Relaxed surfaces of TlAsS3 (Immm)

Miller indices refer to the conventional cell with roughly a = 7.8 Å, b = 7.0 Å, c = 9.3 Å. A slab's termination, or an adsorbate's site, needn't be the most stable one. Unless it was free, the lattice is the bulk crystal's, which may come from another functional.

A (110) slab (6 As, 18 S and 6 Tl atoms), relaxed in r2SCAN+rVV10:
30
Lattice="7.0057 0 0 0.7801 6.9621 0 0 0 27.4819" pbc="T T F"
S 7.011 2.619 7.228
S 3.383 6.676 7.228
S 3.421 3.059 7.406
Tl 6.951 6.216 7.457
As 5.365 2.693 8.516
As 3.274 5.031 8.516
S 5.202 4.652 9.669
Tl 1.601 1.431 9.827
S 5.191 1.08 9.86
S 1.651 5.039 9.86
Tl 3.579 3.201 12.444
S 6.947 3.547 12.424
S 4.299 6.509 12.424
S 7.725 6.908 12.624
As 6.805 1.917 13.741
As 2.663 6.549 13.741
S 1.743 1.559 14.858
Tl 5.889 5.266 15.038
S 5.169 1.958 15.058
S 2.521 4.919 15.058
S 3.497 0.425 17.622
S 0.812 3.428 17.622
Tl 0.082 0.073 17.655
S 4.266 3.815 17.813
As 6.195 3.435 18.966
As 4.104 5.774 18.966
Tl 2.517 2.251 20.025
S 6.047 5.407 20.076
S 6.085 1.79 20.254
S 2.457 5.848 20.254

A (110) slab (6 As, 18 S and 6 Tl atoms), relaxed in r2SCAN+rVV10 with the first 14 atoms held:
30
Lattice="7.0057 0 0 0.7801 6.9621 0 0 0 29.9752" pbc="T T F"
S 3.399 3.04 11.291
As 5.356 2.692 12.392
As 3.271 5.023 12.392
S 5.228 4.675 13.492
S 5.216 1.067 13.715
Tl 1.542 1.378 13.741
S 1.641 5.064 13.715
Tl 3.613 3.231 16.234
S 6.945 3.542 16.26
S 4.293 6.507 16.26
S 7.713 6.897 16.483
As 6.805 1.918 17.583
As 2.664 6.549 17.583
S 1.756 1.57 18.684
As 5.673 0.189 7.199
S 3.481 0.849 7.557
S 6.667 5.2 8.061
Tl 3.76 4.713 8.403
S 4.933 1.588 8.891
Tl 6.922 6.226 11.015
S 3.434 6.576 10.97
S 7.018 2.664 11.103
S 5.143 1.946 18.873
S 2.501 4.996 19.005
Tl 6.019 5.345 18.96
S 7.228 3.022 21.085
Tl 2.175 6.859 21.572
S 6.274 6.371 21.915
S 1.673 3.76 22.418
As 6.487 4.42 22.776

A (010) slab (8 As, 24 S and 8 Tl atoms), relaxed in r2SCAN+rVV10:
40
Lattice="7.7742 0 0 0 9.3397 0 0 0 28.4181" pbc="T T F"
S 0 2.843 7.308
S 0 6.496 7.308
S 1.644 0 8.907
S 6.13 0 8.907
As 0 1.563 8.946
As 0 7.776 8.946
Tl 1.904 4.67 9.262
Tl 5.87 4.67 9.262
S 3.887 2.03 10.636
S 3.887 7.309 10.636
S 0 2.568 10.821
S 0 6.771 10.821
Tl 1.85 0 12.363
Tl 5.924 0 12.363
As 3.887 3.101 12.45
S 2.239 4.67 12.528
S 5.535 4.67 12.528
As 3.887 6.238 12.45
S 3.887 1.933 14.187
S 0 2.737 14.231
S 0 6.603 14.231
S 3.887 7.406 14.187
S 1.648 0 15.89
S 6.126 0 15.89
As 0 1.568 15.968
As 0 7.771 15.968
Tl 2.037 4.67 16.056
Tl 5.737 4.67 16.056
S 3.887 2.102 17.597
S 3.887 7.238 17.597
S 0 2.639 17.782
S 0 6.7 17.782
Tl 1.983 0 19.156
Tl 5.791 0 19.156
As 3.887 3.106 19.472
S 2.243 4.67 19.511
S 5.531 4.67 19.511
As 3.887 6.233 19.472
S 3.887 1.827 21.111
S 3.887 7.513 21.111

A (211) slab (8 As, 24 S and 8 Tl atoms), relaxed in r2SCAN+rVV10:
40
Lattice="7.0057 0 0 2.7533 11.327 0 0 0 27.4321" pbc="T T F"
S 2.758 10.735 7.274
S 6.158 10.435 7.52
As 8.08 11.309 8.369
S 5.09 1.991 8.892
S 6.089 7.145 9.029
Tl 2.645 7.693 9.002
Tl 1.392 1.452 9.19
As 6.002 9.201 9.412
S 7.908 10.036 10.288
S 3.493 4.613 10.36
S 4.379 9.811 10.626
S 6.941 4.317 10.75
As 1.88 5.145 11.582
Tl 3.69 1.296 11.999
S 8.701 7.189 12.044
Tl 5.11 6.849 12.137
S 6.996 0.982 12.165
As 6.837 3.031 12.621
S 1.761 3.865 13.46
S 7.029 9.754 13.622
S 5.192 3.567 13.81
S 3.455 9.456 13.972
As 5.384 10.29 14.811
S 2.472 1.012 15.267
Tl 7.112 6.471 15.295
Tl 5.778 0.697 15.433
S 3.521 6.131 15.388
As 3.336 8.176 15.85
S 5.281 9.004 16.682
S 7.842 3.51 16.807
S 4.314 3.285 17.144
S 8.729 8.708 17.072
As 6.22 4.12 18.02
Tl 1.07 0.542 18.242
Tl 2.571 5.628 18.43
S 6.133 6.176 18.403
S 4.378 0.003 18.54
As 4.142 2.012 19.063
S 6.064 2.886 19.912
S 2.458 2.586 20.158

A (101) slab (6 As, 18 S and 6 Tl atoms), relaxed in r2SCAN+rVV10:
30
Lattice="6.9751 0 0 3.4875 6.0759 0 0 0 29.7807" pbc="T T F"
S 5.172 5.135 7.255
S 8.778 5.135 7.255
S 3.488 2.154 7.61
Tl 6.975 2.501 7.81
As 6.975 5.972 7.888
As 3.488 2.305 9.876
S 3.488 0.088 10.185
Tl 3.488 5.934 10.299
S 5.259 3.186 10.6
S 8.691 3.186 10.6
S 1.78 0.145 13.187
S 5.195 0.145 13.187
Tl 3.488 3.427 13.486
S 6.975 3.251 13.617
As 6.975 1.001 13.893
As 6.975 3.408 15.888
S 6.975 1.158 16.164
Tl 3.488 0.983 16.294
S 5.195 4.264 16.594
S 8.755 4.264 16.594
S 1.716 1.223 19.181
S 5.259 1.223 19.181
Tl 6.975 4.551 19.481
S 3.488 4.321 19.596
As 3.488 2.104 19.905
As 3.488 4.513 21.892
Tl 6.975 1.909 21.971
S 3.488 2.256 22.171
S 5.29 5.35 22.525
S 8.66 5.35 22.525

A (100) slab (6 As, 18 S and 6 Tl atoms), relaxed in r2SCAN+rVV10:
30
Lattice="6.9751 0 0 0 9.3397 0 0 0 26.2149" pbc="T T F"
Tl 3.488 0 7.508
S 3.488 4.67 7.589
S 1.729 1.956 9.219
S 5.246 1.956 9.219
As 3.488 3.107 9.223
As 3.488 6.233 9.223
S 1.729 7.383 9.219
S 5.246 7.383 9.219
S 3.488 4.67 10.872
Tl 0 4.67 10.991
Tl 3.488 0 11.315
S 0 0 11.462
As 0 1.568 13.107
S 1.778 2.682 13.107
S 5.197 2.682 13.107
S 1.778 6.658 13.107
S 5.197 6.658 13.107
As 0 7.771 13.107
S 0 0 14.752
Tl 3.488 0 14.9
Tl 0 4.67 15.224
S 3.488 4.67 15.343
S 1.729 1.956 16.996
S 5.246 1.956 16.996
As 3.488 3.107 16.992
As 3.488 6.233 16.992
S 1.729 7.383 16.996
S 5.246 7.383 16.996
S 3.488 4.67 18.626
Tl 3.488 0 18.707

A (301) slab (10 As, 30 S and 10 Tl atoms), relaxed in r2SCAN+rVV10 with the first 20 atoms held:
50
Lattice="6.9751 0 0 3.4875 14.5388 0 0 0 27.564" pbc="T T F"
As 6.975 8.428 11.703
Tl 6.975 1.881 11.983
S 5.197 9.505 12.002
S 8.753 9.505 12.002
S 3.488 1.823 12.194
S 6.975 6.481 12.873
Tl 3.488 6.422 13.084
S 5.197 13.337 13.065
S 8.753 13.337 13.065
As 6.975 14.414 13.364
As 3.488 2.889 14.2
S 1.71 3.966 14.499
S 5.265 3.966 14.499
Tl 6.975 10.881 14.48
S 3.488 10.822 14.691
S 3.488 0.941 15.37
Tl 6.975 0.883 15.581
S 5.265 7.798 15.562
S 8.685 7.798 15.562
As 3.488 8.875 15.861
S 3.488 12.927 7.184
S 5.27 9.917 8.175
S 8.68 9.917 8.175
Tl 6.975 2.893 8.307
As 3.488 10.995 8.371
As 3.488 14.014 9.158
S 1.755 0.605 9.448
S 5.22 0.605 9.448
S 6.975 7.358 9.691
Tl 3.488 7.826 9.688
Tl 6.975 12.001 10.29
S 3.488 12.119 10.371
S 1.775 4.347 10.524
S 5.2 4.347 10.524
As 6.975 5.418 10.86
As 3.488 11.885 16.704
S 5.263 12.956 17.04
S 8.688 12.956 17.04
S 6.975 5.183 17.193
Tl 3.488 5.302 17.274
Tl 6.975 9.477 17.876
S 3.488 9.945 17.873
S 1.755 2.159 18.116
S 5.22 2.159 18.116
As 6.975 3.289 18.406
As 6.975 6.308 19.193
Tl 3.488 14.41 19.257
S 1.782 7.386 19.389
S 5.193 7.386 19.389
S 6.975 4.376 20.38
